Relaxed point defects in CaPSe3 (P21/c)

Each is one defect in a periodic cell, named by the atoms that it adds and removes. Nearby atoms may have rearranged, and its site needn't be the most stable one. Unless it was free, the lattice is the bulk crystal's, which may come from another functional.

Si in place of one P atom (Ca24P23Se72Si, charge -1), relaxed in r2SCAN:
120
Lattice="-7.2496 7.5753 -9.6916 -7.2496 -7.5753 -9.6916 -13.4436 7.5753 9.6992" pbc="T T T"
Ca -14.677 0.917 -16.985
Se -16.706 2.343 -15.181
P -11.357 0.786 -15.138
Se -13.085 1.469 -13.989
Se -11.931 -2.372 -13.913
Ca -13.958 -0.89 -12.15
Se -21.993 3.88 -12.235
Se -15.099 3.879 -12.231
Ca -17.948 2.91 -12.093
Ca -11.044 2.893 -12.094
Se -16.82 0.086 -11.993
Se -9.904 0.068 -12.003
P -7.713 -4.576 -10.302
Se -13.078 1.433 -10.305
P -14.621 2.98 -10.3
P -7.724 2.989 -10.315
Se -11.934 -2.263 -10.191
Se -18.826 5.303 -10.17
Se -11.943 5.317 -10.184
Se -9.512 -5.337 -9.265
Se -16.37 2.264 -9.199
Se -9.483 2.289 -9.221
P -13.672 -2.988 -9.078
Se -15.226 -1.449 -9.053
Se -8.341 -1.382 -9.078
P -20.575 4.585 -9.071
P -13.681 4.593 -9.071
Se -22.118 6.131 -9.058
Se -8.336 6.135 -9.066
Se -15.231 6.134 -9.05
Ca -10.274 -2.931 -7.388
Se -11.493 -0.112 -7.377
Se -25.28 7.475 -7.376
Se -18.372 7.48 -7.389
Se -11.489 7.466 -7.387
Ca -7.451 0.84 -7.278
Ca -24.155 4.659 -7.283
Ca -17.25 4.659 -7.278
Ca -10.341 4.657 -7.301
Ca -14.325 0.868 -7.236
Se -6.319 3.687 -7.15
Ca -21.229 8.436 -7.208
Ca -14.322 8.456 -7.234
Se -6.33 -3.913 -7.065
Se -20.096 3.679 -7.142
Se -13.2 3.695 -7.14
P -17.889 0.801 -5.463
P -11.007 0.793 -5.457
P -4.101 0.798 -5.466
Se -16.338 2.339 -5.485
Se -9.453 2.331 -5.48
P -17.896 8.379 -5.457
P -10.997 8.373 -5.462
Se -23.273 9.927 -5.47
Se -16.351 9.928 -5.485
Se -22.097 6.039 -5.356
Se -15.202 -1.529 -5.334
Se -8.317 -1.538 -5.325
Se -8.306 6.047 -5.339
Se -15.201 6.053 -5.339
Se -19.638 1.522 -4.367
Se -5.842 1.522 -4.358
Se -12.745 9.085 -4.353
Se -12.747 1.52 -4.344
Se -19.641 9.078 -4.344
Se -4.71 -2.354 -4.216
Se -11.616 -2.348 -4.198
P -16.948 -0.806 -4.228
P -10.062 -0.814 -4.224
Se -18.489 5.234 -4.202
Se -11.596 5.217 -4.21
P -23.83 6.755 -4.235
P -16.942 6.778 -4.226
P -10.049 6.763 -4.234
Se -21.629 3.836 -2.585
Se -21.639 11.456 -2.552
Ca -6.725 -0.869 -2.47
Se -14.75 3.858 -2.536
Se -7.851 3.874 -2.547
Ca -13.621 -0.874 -2.442
Ca -10.696 2.906 -2.394
Ca -3.761 2.9 -2.379
Ca -13.618 6.681 -2.441
Ca -17.606 10.495 -2.393
Se -16.47 0.093 -2.3
Se -9.578 0.09 -2.293
Se -2.68 0.081 -2.308
Ca -17.639 2.937 -2.319
Ca -20.503 6.62 -2.312
Se -16.434 7.705 -2.319
Se -19.651 1.385 -0.646
Se -12.703 1.43 -0.63
Se -5.828 1.431 -0.635
P -14.262 2.962 -0.608
P -7.368 2.978 -0.615
Se -19.614 9.027 -0.621
Se -12.717 9.011 -0.632
P -14.266 10.553 -0.613
Se -18.39 5.274 -0.478
Se -11.573 5.288 -0.481
Se -18.478 12.887 -0.48
Se -15.997 2.223 0.501
Se -9.114 2.263 0.494
Se -16.009 9.83 0.492
P -13.324 4.576 0.625
Se -14.866 6.119 0.636
P -20.23 12.172 0.62
Si -20.199 4.611 0.665
Ca -16.996 4.635 2.332
Se -18.025 7.486 2.298
Se -11.12 7.475 2.298
Ca -10 4.656 2.394
Se -5.92 3.698 2.54
Ca -13.976 8.428 2.467
Se -12.842 3.677 2.555
Se -15.992 9.91 4.216
Se -14.865 6.033 4.348
Se -11.251 5.23 5.477
P -16.604 6.757 5.459
Ca -13.28 6.705 7.233
